Relaxed structures: I4/mmm K2MgH4(001) on Fm-3m RbF(100)

1 cell of K2MgH4(001) on 1 of RbF(100), with [100] along [011]; the film is strained by −0.9% and −0.9% in the plane and +0.6% along its normal. The learned potential PET-MAD placed the film on the substrate, for up to three pairs of terminations. DFT then relaxed up to 6 Å on each side of the interface, with the rest of the substrate held and the rest of the film rigid, and the same atoms of each slab alone.

The interface (7 F, 12 H, 6 K, 3 Mg and 7 Rb atoms), relaxed in r2SCAN+rVV10:
35
Lattice="3.9514 0 0 0 3.9514 0 0 0 50.4" pbc="T T F"
Rb 0 0.001 6.752
F 1.975 1.975 6.805
F 0.001 0.005 9.526
Rb 1.985 1.984 9.556
Rb 0 0 12.352
F 1.976 1.976 12.352
F 0 0 15.146
Rb 1.976 1.976 15.146
Rb 0 0 17.94
F 1.976 1.976 17.94
Rb 1.968 1.971 20.738
F 3.944 3.947 20.707
F 1.964 1.958 23.547
Rb 3.94 3.934 23.494
K 1.961 1.939 26.289
H 3.937 3.914 26.28
H 3.936 1.938 28.268
H 1.961 3.913 28.268
Mg 3.936 3.913 28.28
K 1.96 1.937 30.23
H 3.936 3.912 30.275
H 1.958 1.934 33.016
K 3.934 3.909 33.066
Mg 1.958 1.934 35.026
H 3.934 1.934 35.026
H 1.958 3.909 35.026
H 1.958 1.934 37.036
K 3.934 3.909 36.986
H 3.932 3.908 39.744
K 1.953 1.93 39.807
H 3.934 1.933 41.733
H 1.955 3.911 41.733
Mg 3.931 3.907 41.748
K 1.954 1.928 43.701
H 3.928 3.904 43.733

The strained slab of I4/mmm K2MgH4(001) alone (12 H, 6 K and 3 Mg atoms), relaxed in r2SCAN+rVV10:
21
Lattice="3.9514 0 0 0 3.9514 0 0 0 30.72" pbc="T T F"
H 3.925 3.9 6.627
K 1.95 1.925 6.67
H 3.926 1.926 8.631
H 1.95 3.902 8.631
Mg 3.926 3.901 8.628
K 1.95 1.925 10.583
H 3.926 3.901 10.63
H 1.953 1.925 13.343
K 3.928 3.901 13.393
Mg 1.953 1.925 15.353
H 3.928 1.925 15.353
H 1.953 3.901 15.353
K 3.928 3.901 17.314
H 1.953 1.925 17.363
K 1.947 1.922 20.134
H 3.926 3.9 20.071
H 3.929 1.924 22.061
H 1.95 3.903 22.061
Mg 3.925 3.899 22.076
K 1.949 1.92 24.028
H 3.922 3.896 24.06
